Relaxed structures from a DFT study of interstitial H at the Frank partial of interstitial type in Si (Fd-3m)

They can include metastable forms and reference structures, such as a clean host or a free molecule. Learned potentials proposed many of the starting structures, and made any amorphous part.

The defect in the dipole's cell (HSi624, net moment 1 μB), relaxed in r2SCAN:
625
Lattice="20.0514 -20.3168 -0.0005 20.2121 20.3168 -0.0013 0 0 15.3992" pbc="T T T"
Si 25.356 -12.398 0.02
Si 18.643 -9.765 0.018
Si 14.129 -9.141 0.002
Si 20.889 -9.023 0.039
Si 14.141 -6.756 0.042
Si 25.558 6.807 0.035
Si 18.799 9.021 0.038
Si 25.579 9.196 -0.001
Si 21.047 9.773 0.015
Si 14.336 12.397 0.021
Si 25.371 -10.056 0.059
Si 27.656 -9.53 0.104
Si 27.653 -7.15 0.12
Si 20.909 -6.676 0.079
Si 29.92 -6.579 0.133
Si 23.184 -6.004 0.101
Si 16.373 -5.891 0.067
Si 23.216 -3.638 0.14
Si 16.385 -3.513 0.118
Si 11.8 -2.808 0.12
Si 18.662 -2.736 0.129
Si 21.039 2.751 0.126
Si 27.932 3.255 0.066
Si 23.316 3.537 0.113
Si 16.453 3.604 0.139
Si 23.329 5.92 0.062
Si 16.497 5.98 0.099
Si 9.777 6.558 0.132
Si 18.775 6.67 0.077
Si 12.042 7.137 0.12
Si 12.04 9.517 0.103
Si 14.323 10.053 0.059
Si 29.94 -4.189 0.181
Si 25.496 -2.956 0.169
Si 18.712 -0.365 0.192
Si 20.988 0.378 0.193
H 28.046 1.529 0.236
Si 14.167 2.894 0.167
Si 9.758 4.162 0.177
Si 25.45 -0.562 0.292
Si 14.175 0.473 0.28
Si 11.914 -0.294 0.426
Si 27.745 -0.143 0.493
Si 8.297 -1.335 1.471
Si 31.35 1.357 1.469
Si 6.01 -1.133 1.596
Si 33.644 1.15 1.599
Si 19.74 -19.146 1.75
Si 35.836 -1.943 1.738
Si 33.725 -1.113 1.658
Si 5.95 1.128 1.653
Si 3.84 1.956 1.738
Si 37.805 1.979 1.732
Si 22.084 18.352 1.731
Si 19.936 19.16 1.749
Si 17.558 -15.996 1.835
Si 6.385 -4.761 1.839
Si 8.503 -3.63 1.839
Si 31.184 3.666 1.829
Si 33.307 4.79 1.835
Si 22.128 16.011 1.834
Si 24.116 -16.062 1.869
Si 19.753 -15.205 1.853
Si 26.441 -13.255 1.945
Si 13.083 -13.198 1.865
Si 19.751 -12.875 1.897
Si 15.266 -12.227 1.887
Si 21.985 -12.15 1.919
Si 15.273 -9.869 1.925
Si 10.812 -9.559 1.89
Si 17.501 -9.018 1.947
Si 10.857 -7.183 1.887
Si 33.33 -4.736 1.899
Si 35.622 -4.245 1.869
Si 6.361 4.738 1.898
Si 28.845 7.24 1.885
Si 22.196 9.035 1.944
Si 28.887 9.613 1.891
Si 24.421 9.9 1.922
Si 17.705 12.154 1.918
Si 24.43 12.255 1.885
Si 19.938 12.885 1.896
Si 26.614 13.231 1.864
Si 13.252 13.254 1.946
Si 19.934 15.217 1.853
Si 28.741 -10.447 2.033
Si 22.005 -9.816 1.961
Si 24.281 -9.195 1.987
Si 31.004 -7.508 2.045
Si 24.3 -6.836 2.024
Si 17.517 -6.656 1.989
Si 12.979 -6.024 1.97
Si 19.779 -5.885 2.008
Si 12.968 -3.589 2.035
Si 24.48 2.748 2.033
Si 19.886 3.53 2.047
Si 26.722 3.668 2.048
Si 19.918 5.894 2.005
Si 26.714 6.089 1.972
Si 13.11 6.204 2.048
Si 22.179 6.673 1.985
Si 15.389 6.825 2.021
Si 8.694 7.492 2.042
Si 15.411 9.189 1.986
Si 17.685 9.819 1.96
Si 10.957 10.433 2.033
Si 26.581 -6.226 2.052
Si 26.611 -3.826 2.091
Si 19.811 -3.52 2.051
Si 22.098 -2.795 2.069
Si 15.229 -2.734 2.05
Si 22.122 -0.414 2.126
Si 17.572 0.423 2.124
Si 17.598 2.799 2.067
Si 10.792 3.155 2.136
Si 13.072 3.798 2.083
Si 28.905 -3.244 2.173
Si 15.306 -0.339 2.177
Si 24.388 0.346 2.183
Si 10.877 0.719 2.426
Si 28.833 -0.855 2.511
Si 8.824 -0.066 3.334
Si 30.864 0.07 3.336
Si 5.032 -1.923 3.543
Si 34.637 1.941 3.541
Si 32.537 -1.592 3.582
Si 2.877 -1.156 3.646
Si 36.794 1.171 3.644
Si 7.151 1.597 3.573
Si 20.753 -18.343 3.679
Si 36.837 -1.142 3.662
Si 2.84 1.156 3.662
Si 18.923 18.356 3.678
Si 20.829 -16.002 3.774
Si 23.046 -15.265 3.797
Si 16.464 -15.227 3.765
Si 23.076 -12.953 3.841
Si 16.43 -12.905 3.808
Si 18.643 -12.1 3.826
Si 11.956 -10.225 3.815
Si 9.708 -6.531 3.802
Si 5.18 -4.211 3.755
Si 9.727 -4.143 3.788
Si 32.247 -3.881 3.822
Si 7.445 3.881 3.819
Si 29.968 4.176 3.78
Si 34.508 4.233 3.751
Si 29.989 6.569 3.797
Si 32.124 7.728 3.793
Si 27.741 10.266 3.817
Si 21.05 12.114 3.824
Si 27.785 12.627 3.795
Si 23.261 12.926 3.806
Si 16.614 12.958 3.841
Si 23.224 15.247 3.764
Si 16.642 15.273 3.796
Si 18.857 16.013 3.773
Si 25.356 -12.399 3.871
Si 25.371 -10.057 3.91
Si 18.648 -9.759 3.868
Si 14.116 -9.161 3.853
Si 20.896 -9.013 3.889
Si 14.134 -6.769 3.892
Si 20.92 -6.662 3.93
Si 16.368 -5.898 3.917
Si 27.907 2.82 3.949
Si 23.334 5.915 3.911
Si 16.497 5.979 3.949
Si 18.775 6.669 3.927
Si 25.56 6.815 3.894
Si 18.799 9.021 3.887
Si 25.578 9.203 3.854
Si 21.046 9.773 3.865
Si 14.323 10.053 3.909
Si 14.337 12.397 3.872
Si 27.656 -9.532 3.955
Si 27.654 -7.152 3.974
Si 29.926 -6.596 3.997
Si 23.199 -5.977 3.951
Si 23.241 -3.601 3.992
Si 16.381 -3.518 3.968
Si 25.527 -2.897 4.02
Si 11.8 -2.808 3.97
Si 18.659 -2.739 3.979
Si 18.71 -0.367 4.043
Si 20.985 0.376 4.043
Si 21.043 2.75 3.974
Si 14.167 2.893 4.017
Si 23.324 3.53 3.958
Si 16.454 3.604 3.989
Si 9.758 4.162 4.027
Si 9.778 6.558 3.982
Si 12.042 7.137 3.97
Si 12.04 9.517 3.955
Si 29.945 -4.214 4.056
Si 25.519 -0.474 4.131
Si 14.175 0.473 4.13
Si 11.914 -0.294 4.276
Si 27.781 0.285 4.282
Si 8.297 -1.335 5.321
Si 31.38 1.347 5.326
Si 6.009 -1.133 5.445
Si 33.669 1.148 5.449
Si 33.735 -1.115 5.511
Si 5.95 1.128 5.503
Si 19.738 -19.146 5.598
Si 35.844 -1.947 5.591
Si 3.839 1.956 5.588
Si 37.802 1.98 5.58
Si 22.082 18.354 5.58
Si 19.934 19.16 5.599
Si 24.116 -16.062 5.719
Si 17.558 -15.995 5.684
Si 19.753 -15.204 5.703
Si 13.079 -13.205 5.714
Si 19.753 -12.873 5.747
Si 15.263 -12.23 5.736
Si 10.809 -9.568 5.739
Si 10.856 -7.19 5.736
Si 6.383 -4.76 5.69
Si 33.331 -4.735 5.749
Si 35.625 -4.247 5.72
Si 8.502 -3.629 5.689
Si 31.187 3.649 5.682
Si 6.361 4.737 5.748
Si 33.305 4.784 5.685
Si 28.84 7.219 5.732
Si 28.887 9.599 5.737
Si 24.428 12.257 5.737
Si 19.938 12.886 5.745
Si 26.611 13.233 5.715
Si 19.934 15.217 5.702
Si 22.126 16.014 5.682
Si 26.442 -13.255 5.795
Si 21.988 -12.146 5.769
Si 15.272 -9.872 5.774
Si 22.009 -9.811 5.811
Si 24.285 -9.187 5.836
Si 17.501 -9.018 5.796
Si 17.518 -6.656 5.838
Si 12.977 -6.028 5.82
Si 26.722 6.049 5.81
Si 22.181 6.669 5.833
Si 22.195 9.033 5.793
Si 15.411 9.188 5.835
Si 17.685 9.819 5.809
Si 24.419 9.902 5.774
Si 17.705 12.154 5.768
Si 13.253 13.255 5.797
Si 28.741 -10.448 5.883
Si 31.006 -7.514 5.904
Si 24.307 -6.824 5.873
Si 26.588 -6.208 5.899
Si 19.78 -5.883 5.858
Si 26.624 -3.8 5.936
Si 12.967 -3.592 5.885
Si 19.812 -3.52 5.9
Si 22.1 -2.79 5.919
Si 15.228 -2.735 5.9
Si 24.473 2.746 5.893
Si 17.599 2.798 5.916
Si 19.888 3.529 5.896
Si 26.733 3.605 5.868
Si 13.072 3.797 5.933
Si 19.918 5.893 5.855
Si 13.11 6.203 5.897
Si 15.389 6.825 5.871
Si 8.694 7.491 5.893
Si 10.959 10.428 5.888
Si 28.902 -3.163 5.992
Si 22.126 -0.413 5.975
Si 15.305 -0.34 6.027
Si 24.392 0.349 6.027
Si 17.571 0.422 5.975
Si 10.793 3.155 5.986
Si 28.814 -0.719 6.288
Si 10.877 0.719 6.276
Si 8.824 -0.066 7.183
Si 30.861 0.078 7.193
Si 5.031 -1.92 7.392
Si 32.534 -1.587 7.43
Si 7.15 1.597 7.423
Si 34.645 1.94 7.397
Si 20.751 -18.342 7.529
Si 2.875 -1.156 7.496
Si 36.839 -1.142 7.515
Si 2.838 1.156 7.512
Si 36.8 1.171 7.497
Si 18.925 18.355 7.53
Si 20.83 -16.001 7.623
Si 23.047 -15.264 7.646
Si 16.464 -15.227 7.614
Si 5.178 -4.208 7.604
Si 9.726 -4.145 7.636
Si 29.965 4.17 7.63
Si 34.507 4.231 7.601
Si 29.988 6.562 7.647
Si 32.122 7.725 7.642
Si 27.784 12.621 7.642
Si 16.644 15.271 7.647
Si 23.221 15.252 7.613
Si 18.859 16.013 7.624
Si 23.078 -12.951 7.69
Si 16.43 -12.905 7.656
Si 25.358 -12.395 7.72
Si 18.643 -12.099 7.675
Si 11.955 -10.228 7.664
Si 18.648 -9.759 7.717
Si 14.116 -9.162 7.702
Si 20.897 -9.011 7.739
Si 14.134 -6.77 7.741
Si 9.707 -6.535 7.65
Si 32.247 -3.874 7.67
Si 7.444 3.88 7.669
Si 25.565 6.79 7.733
Si 18.798 9.02 7.737
Si 25.58 9.185 7.697
Si 21.045 9.772 7.714
Si 27.74 10.256 7.662
Si 21.049 12.114 7.673
Si 14.338 12.397 7.722
Si 23.257 12.933 7.653
Si 16.616 12.957 7.691
Si 25.373 -10.052 7.759
Si 27.658 -9.525 7.803
Si 27.655 -7.143 7.82
Si 20.922 -6.66 7.779
Si 29.92 -6.563 7.835
Si 23.201 -5.974 7.8
Si 16.368 -5.898 7.766
Si 23.244 -3.597 7.841
Si 16.382 -3.518 7.818
Si 11.799 -2.81 7.819
Si 18.66 -2.739 7.829
Si 21.04 2.75 7.825
Si 27.896 2.827 7.811
Si 23.319 3.531 7.813
Si 16.454 3.603 7.839
Si 23.331 5.913 7.762
Si 16.496 5.979 7.799
Si 9.778 6.557 7.832
Si 18.775 6.669 7.776
Si 12.044 7.133 7.82
Si 12.042 9.511 7.805
Si 14.324 10.053 7.759
Si 29.936 -4.164 7.883
Si 25.53 -2.889 7.869
Si 18.711 -0.366 7.892
Si 20.987 0.377 7.892
Si 14.167 2.893 7.867
Si 9.757 4.161 7.876
Si 25.52 -0.466 7.981
Si 14.175 0.472 7.98
Si 11.914 -0.294 8.125
Si 27.778 0.304 8.135
Si 8.297 -1.334 9.17
Si 31.381 1.354 9.18
Si 6.009 -1.133 9.295
Si 33.669 1.149 9.302
Si 35.839 -1.945 9.44
Si 33.729 -1.113 9.363
Si 5.949 1.128 9.353
Si 3.838 1.956 9.438
Si 37.804 1.98 9.433
Si 22.083 18.353 9.432
Si 19.739 -19.146 9.45
Si 17.56 -15.994 9.533
Si 6.383 -4.759 9.537
Si 8.502 -3.629 9.537
Si 31.188 3.654 9.532
Si 33.306 4.787 9.535
Si 22.127 16.013 9.534
Si 19.935 19.16 9.451
Si 24.116 -16.062 9.568
Si 19.755 -15.203 9.552
Si 26.442 -13.255 9.644
Si 13.081 -13.203 9.563
Si 19.754 -12.872 9.595
Si 15.264 -12.229 9.585
Si 21.988 -12.146 9.618
Si 15.273 -9.871 9.623
Si 10.809 -9.567 9.588
Si 17.501 -9.017 9.645
Si 10.856 -7.189 9.585
Si 33.331 -4.734 9.597
Si 35.625 -4.247 9.568
Si 6.361 4.737 9.597
Si 28.84 7.221 9.58
Si 22.194 9.034 9.641
Si 28.887 9.6 9.585
Si 24.417 9.906 9.611
Si 17.705 12.154 9.619
Si 24.426 12.261 9.578
Si 19.938 12.885 9.595
Si 26.611 13.234 9.56
Si 13.252 13.256 9.645
Si 19.934 15.217 9.553
Si 28.741 -10.446 9.731
Si 22.01 -9.811 9.66
Si 24.286 -9.186 9.685
Si 31.004 -7.508 9.737
Si 24.308 -6.822 9.721
Si 17.518 -6.656 9.687
Si 26.588 -6.206 9.748
Si 12.977 -6.028 9.669
Si 19.781 -5.883 9.707
Si 12.967 -3.592 9.734
Si 19.813 -3.519 9.749
Si 15.228 -2.735 9.749
Si 24.472 2.748 9.747
Si 19.887 3.529 9.747
Si 26.731 3.611 9.728
Si 19.917 5.894 9.704
Si 26.72 6.055 9.664
Si 13.11 6.202 9.748
Si 22.179 6.671 9.682
Si 15.389 6.825 9.721
Si 8.694 7.492 9.741
Si 15.411 9.188 9.685
Si 17.686 9.818 9.66
Si 10.958 10.432 9.729
Si 26.624 -3.798 9.784
Si 28.902 -3.154 9.843
Si 22.101 -2.79 9.768
Si 22.125 -0.413 9.825
Si 17.573 0.422 9.825
Si 17.598 2.798 9.767
Si 10.793 3.155 9.836
Si 13.072 3.797 9.783
Si 15.306 -0.34 9.877
Si 24.39 0.35 9.878
Si 28.81 -0.709 10.143
Si 10.877 0.718 10.125
Si 8.824 -0.066 11.033
Si 30.858 0.088 11.048
Si 5.032 -1.923 11.243
Si 32.526 -1.585 11.282
Si 2.877 -1.156 11.346
Si 36.797 1.171 11.348
Si 7.15 1.597 11.272
Si 34.642 1.942 11.252
Si 20.752 -18.343 11.38
Si 36.835 -1.143 11.365
Si 2.839 1.156 11.363
Si 34.513 4.235 11.449
Si 18.922 18.356 11.38
Si 20.829 -16.001 11.473
Si 23.046 -15.265 11.496
Si 16.468 -15.226 11.463
Si 23.077 -12.952 11.54
Si 16.433 -12.904 11.505
Si 18.645 -12.099 11.524
Si 11.956 -10.223 11.514
Si 9.708 -6.53 11.498
Si 5.18 -4.211 11.454
Si 9.727 -4.142 11.485
Si 32.248 -3.876 11.518
Si 7.444 3.881 11.519
Si 29.969 4.18 11.479
Si 29.99 6.572 11.496
Si 32.126 7.729 11.49
Si 25.574 9.212 11.535
Si 27.74 10.269 11.505
Si 21.051 12.114 11.523
Si 27.784 12.63 11.488
Si 23.262 12.926 11.504
Si 16.614 12.958 11.541
Si 23.224 15.247 11.464
Si 16.642 15.273 11.497
Si 18.857 16.013 11.473
Si 25.356 -12.398 11.569
Si 25.371 -10.056 11.607
Si 18.649 -9.758 11.566
Si 14.117 -9.16 11.551
Si 20.897 -9.012 11.588
Si 14.134 -6.768 11.59
Si 20.921 -6.661 11.628
Si 23.2 -5.976 11.65
Si 16.368 -5.898 11.616
Si 23.33 5.917 11.611
Si 16.497 5.979 11.649
Si 18.775 6.669 11.626
Si 25.551 6.829 11.564
Si 18.799 9.021 11.587
Si 21.047 9.773 11.564
Si 14.323 10.054 11.608
Si 14.336 12.397 11.571
Si 27.656 -9.529 11.652
Si 27.653 -7.149 11.667
Si 29.921 -6.583 11.674
Si 29.942 -4.195 11.713
Si 23.243 -3.6 11.69
Si 16.382 -3.518 11.667
Si 25.529 -2.895 11.719
Si 11.8 -2.808 11.668
Si 18.66 -2.739 11.678
Si 18.712 -0.366 11.743
Si 20.989 0.376 11.744
Si 21.04 2.75 11.677
Si 27.9 2.836 11.667
Si 14.167 2.893 11.717
Si 23.32 3.532 11.666
Si 16.454 3.603 11.689
Si 9.758 4.162 11.726
Si 9.778 6.558 11.681
Si 12.042 7.138 11.669
Si 12.04 9.518 11.652
Si 25.515 -0.472 11.83
Si 14.176 0.473 11.829
Si 11.914 -0.294 11.975
Si 27.767 0.296 11.999
Si 8.297 -1.335 13.02
Si 31.37 1.363 13.042
Si 6.01 -1.133 13.145
Si 33.722 -1.112 13.213
Si 5.95 1.128 13.203
Si 33.659 1.151 13.154
Si 19.738 -19.146 13.3
Si 35.833 -1.943 13.291
Si 3.84 1.956 13.287
Si 37.802 1.98 13.283
Si 22.084 18.352 13.28
Si 19.936 19.16 13.299
Si 24.116 -16.062 13.418
Si 17.558 -15.995 13.384
Si 19.753 -15.205 13.403
Si 13.088 -13.194 13.411
Si 19.752 -12.874 13.446
Si 15.269 -12.225 13.433
Si 10.811 -9.557 13.436
Si 10.856 -7.182 13.433
Si 6.385 -4.761 13.388
Si 33.329 -4.735 13.448
Si 35.622 -4.245 13.419
Si 8.504 -3.63 13.388
Si 31.199 3.675 13.377
Si 6.361 4.738 13.447
Si 33.316 4.795 13.382
Si 28.842 7.246 13.425
Si 28.885 9.617 13.43
Si 24.43 12.256 13.433
Si 19.939 12.885 13.445
Si 26.614 13.231 13.412
Si 19.934 15.216 13.402
Si 22.128 16.011 13.383
Si 26.441 -13.255 13.494
Si 21.986 -12.149 13.468
Si 15.275 -9.867 13.472
Si 22.007 -9.815 13.51
Si 24.283 -9.192 13.534
Si 17.502 -9.016 13.494
Si 17.518 -6.655 13.536
Si 12.979 -6.024 13.519
Si 26.702 3.706 13.521
Si 26.702 6.113 13.488
Si 22.179 6.673 13.532
Si 22.196 9.036 13.492
Si 15.411 9.189 13.535
Si 17.685 9.819 13.509
Si 24.422 9.9 13.468
Si 17.705 12.154 13.468
Si 13.251 13.256 13.495
Si 28.74 -10.447 13.581
Si 31.002 -7.506 13.59
Si 24.303 -6.831 13.57
Si 26.584 -6.219 13.596
Si 19.78 -5.884 13.556
Si 26.623 -3.815 13.629
Si 12.968 -3.589 13.584
Si 19.811 -3.519 13.598
Si 22.099 -2.794 13.618
Si 15.229 -2.734 13.599
Si 17.598 2.799 13.616
Si 24.477 2.754 13.601
Si 19.886 3.53 13.597
Si 13.072 3.798 13.632
Si 19.918 5.894 13.554
Si 13.11 6.204 13.597
Si 15.389 6.825 13.571
Si 8.694 7.492 13.591
Si 10.957 10.434 13.581
Si 28.917 -3.213 13.667
Si 22.129 -0.413 13.678
Si 15.305 -0.339 13.727
Si 24.398 0.345 13.731
Si 17.572 0.422 13.674
Si 10.792 3.155 13.685
Si 28.828 -0.811 13.958
Si 10.877 0.719 13.975
Si 8.825 -0.066 14.883
Si 30.835 0.071 14.89
Si 5.032 -1.923 15.092
Si 32.519 -1.587 15.132
Si 7.151 1.597 15.122
Si 34.638 1.94 15.101
Si 20.753 -18.343 15.229
Si 2.877 -1.157 15.196
Si 36.838 -1.142 15.212
Si 2.84 1.156 15.212
Si 36.795 1.171 15.198
Si 18.924 18.355 15.228
Si 20.829 -16.001 15.323
Si 23.046 -15.265 15.346
Si 16.464 -15.229 15.315
Si 5.18 -4.211 15.304
Si 9.728 -4.144 15.336
Si 34.508 4.232 15.301
Si 30.038 4.328 15.321
Si 30.033 6.674 15.343
Si 32.157 7.782 15.339
Si 27.785 12.624 15.342
Si 23.224 15.247 15.314
Si 16.641 15.273 15.347
Si 18.857 16.013 15.323
Si 23.076 -12.952 15.39
Si 16.428 -12.907 15.356
Si 18.64 -12.104 15.375
Si 11.973 -10.188 15.363
Si 9.708 -6.532 15.35
Si 32.247 -3.878 15.371
Si 7.444 3.881 15.369
Si 27.741 10.261 15.362
Si 21.051 12.114 15.374
Si 23.262 12.926 15.355
Si 16.614 12.959 15.39
